Relaxed surfaces of Mn3NiN (Pm-3m)

Miller indices refer to the conventional cell with roughly a = 3.9 Å. A slab's termination, or an adsorbate's site, needn't be the most stable one. Unless it was free, the lattice is the bulk crystal's, which may come from another functional.

A (100) slab (6 Mn, 2 N and 2 Ni atoms, net moment 1.7 μB), relaxed in RPBE with the first 5 atoms held:
10
Lattice="3.8834 0 0 0 3.8834 0 0 0 20.1559" pbc="T T F"
Mn 1.942 1.942 5.716
Ni 0 0 6.099
Mn 1.942 0 7.706
N 1.942 1.942 7.813
Mn 0 1.942 7.92
Ni 0 0 9.728
Mn 1.942 1.942 9.751
Mn 1.942 0 11.484
Mn 0 1.942 11.612
N 1.942 1.942 11.77

A (100) slab with H added as an adsorbate (1 H, 12 Mn, 4 N and 4 Ni atoms, net moment 3.2 μB), relaxed in RPBE with the first 10 atoms held:
21
Lattice="3.8834 3.8834 0 -3.8834 3.8834 0 0 0 20.1559" pbc="T T F"
N -1.942 1.942 5.893
N 1.942 1.942 5.893
Mn 0 1.942 6.049
Mn 0 5.825 6.049
Mn -1.942 3.883 6.177
Mn 1.942 3.883 6.177
Ni 0 0 7.92
Mn -1.942 1.942 7.92
Mn 1.942 1.942 7.92
Ni 0 3.883 7.92
Mn 0 1.988 9.758
Mn 0 5.803 9.801
N 1.946 5.818 9.842
Mn -1.968 3.87 9.921
N -1.945 5.819 9.85
Mn 2.027 3.871 9.974
Ni 0.03 3.92 11.527
Ni -3.823 3.886 11.657
Mn 1.846 1.874 11.94
Mn -1.906 1.917 11.955
H -3.049 4.549 12.902

A (100) slab with H added as an adsorbate (1 H, 12 Mn, 4 N and 4 Ni atoms, net moment 3.5 μB), relaxed in RPBE with the first 10 atoms held:
21
Lattice="3.8834 3.8834 0 -3.8834 3.8834 0 0 0 20.1559" pbc="T T F"
N -1.942 1.942 5.893
N 1.942 1.942 5.893
Mn 0 1.942 6.049
Mn 0 5.825 6.049
Mn -1.942 3.883 6.177
Mn 1.942 3.883 6.177
Ni 0 0 7.92
Mn -1.942 1.942 7.92
Mn 1.942 1.942 7.92
Ni 0 3.883 7.92
Mn 0.001 1.945 9.785
Mn 0.001 5.822 9.785
N 1.943 1.946 9.851
Mn -1.942 3.883 9.888
N 1.943 5.821 9.851
Mn 1.951 3.883 9.97
Ni -3.764 3.883 11.611
Ni -0.105 3.883 11.601
Mn 1.94 2.103 11.953
Mn 1.94 5.663 11.953
H -1.967 3.883 12.13

A (100) slab (12 Mn, 4 N and 4 Ni atoms, net moment 3.3 μB), relaxed in RPBE with the first 10 atoms held:
20
Lattice="3.8834 3.8834 0 -3.8834 3.8834 0 0 0 20.1559" pbc="T T F"
N -1.942 1.942 5.893
N 1.942 1.942 5.893
Mn 0 1.942 6.049
Mn 0 5.825 6.049
Mn -1.942 3.883 6.177
Mn 1.942 3.883 6.177
Ni 0 0 7.92
Mn -1.942 1.942 7.92
Mn 1.942 1.942 7.92
Ni 0 3.883 7.92
N -1.942 1.942 9.84
Mn 0 1.941 9.792
N 1.942 1.942 9.84
Mn 0 5.826 9.792
Mn -1.94 3.883 9.958
Mn 1.942 3.883 9.952
Ni 0.004 3.883 11.577
Ni 3.882 3.883 11.577
Mn 1.942 1.95 11.957
Mn 1.942 5.816 11.957
